Relaxed structures: Ba2TlPCl2

Films of Ba2TlPCl2 with (11-20) faces were cut to different thicknesses. Each has the bulk's composition, and bare surfaces. Indices refer to the conventional cell of the ordered crystal (P-6m2). The in-plane lattice was held at the bulk's, and all atoms relaxed.

The (11-20) surface of Ba2TlPCl2 (P-6m2), 6.7 Å film, relaxed in r2SCAN (VASP):
18
Lattice="11.9352 0 0 0 7.7904 0 0 0 17.4413" pbc="T T F"
Tl 5.968 1.013 6.458
P 0 3.661 6.523
Ba 1.903 1.382 6.62
Ba 10.032 1.382 6.62
Cl 4.041 6.731 6.794
Cl 7.894 6.731 6.794
P 0 0.002 8.721
Cl 3.933 2.508 8.721
Cl 8.002 2.508 8.721
Ba 1.794 5.147 8.721
Ba 10.141 5.147 8.721
Tl 5.968 5.209 8.721
Cl 4.041 6.731 10.647
Cl 7.894 6.731 10.647
Ba 1.903 1.382 10.821
Ba 10.032 1.382 10.821
P 0 3.661 10.918
Tl 5.968 1.013 10.983

The (11-20) surface of Ba2TlPCl2 (P-6m2), 6.7 Å film, relaxed in PBEsol (VASP):
18
Lattice="11.7427 0 0 0 7.6737 0 0 0 17.4413" pbc="T T F"
Tl 5.871 0.999 6.512
Ba 1.894 1.366 6.64
Ba 9.849 1.366 6.64
P 0 3.615 6.562
Cl 3.964 6.607 6.811
Cl 7.779 6.607 6.811
P 0 0.025 8.721
Cl 3.873 2.467 8.721
Cl 7.87 2.467 8.721
Ba 1.772 5.087 8.721
Tl 5.871 5.136 8.721
Ba 9.971 5.087 8.721
Cl 3.964 6.607 10.631
Cl 7.779 6.607 10.631
Ba 1.894 1.366 10.801
Ba 9.849 1.366 10.801
Tl 5.871 0.999 10.93
P 0 3.615 10.88

The (11-20) surface of Ba2TlPCl2 (P-6m2), 8.9 Å film, relaxed in PBEsol (VASP):
24
Lattice="11.7427 0 0 0 7.6737 0 0 0 19.6619" pbc="T T F"
Tl 5.871 1.153 6.637
P 0 3.595 6.587
Ba 1.901 1.323 6.681
Ba 9.842 1.323 6.681
Cl 4.023 6.64 7.032
Cl 7.72 6.64 7.032
Ba 1.774 5.069 8.623
Ba 9.968 5.069 8.623
P 0 7.648 8.602
Cl 3.865 2.525 8.674
Cl 7.878 2.525 8.674
Tl 5.871 5.09 8.84
Tl 5.871 1.253 10.822
Ba 1.774 1.232 11.039
Ba 9.968 1.232 11.039
Cl 3.865 6.362 10.988
Cl 7.878 6.362 10.988
P 0 3.811 11.06
Cl 4.023 2.803 12.63
Cl 7.72 2.803 12.63
Tl 5.871 4.99 13.025
Ba 1.901 5.16 12.981
Ba 9.842 5.16 12.981
P 0 7.432 13.075
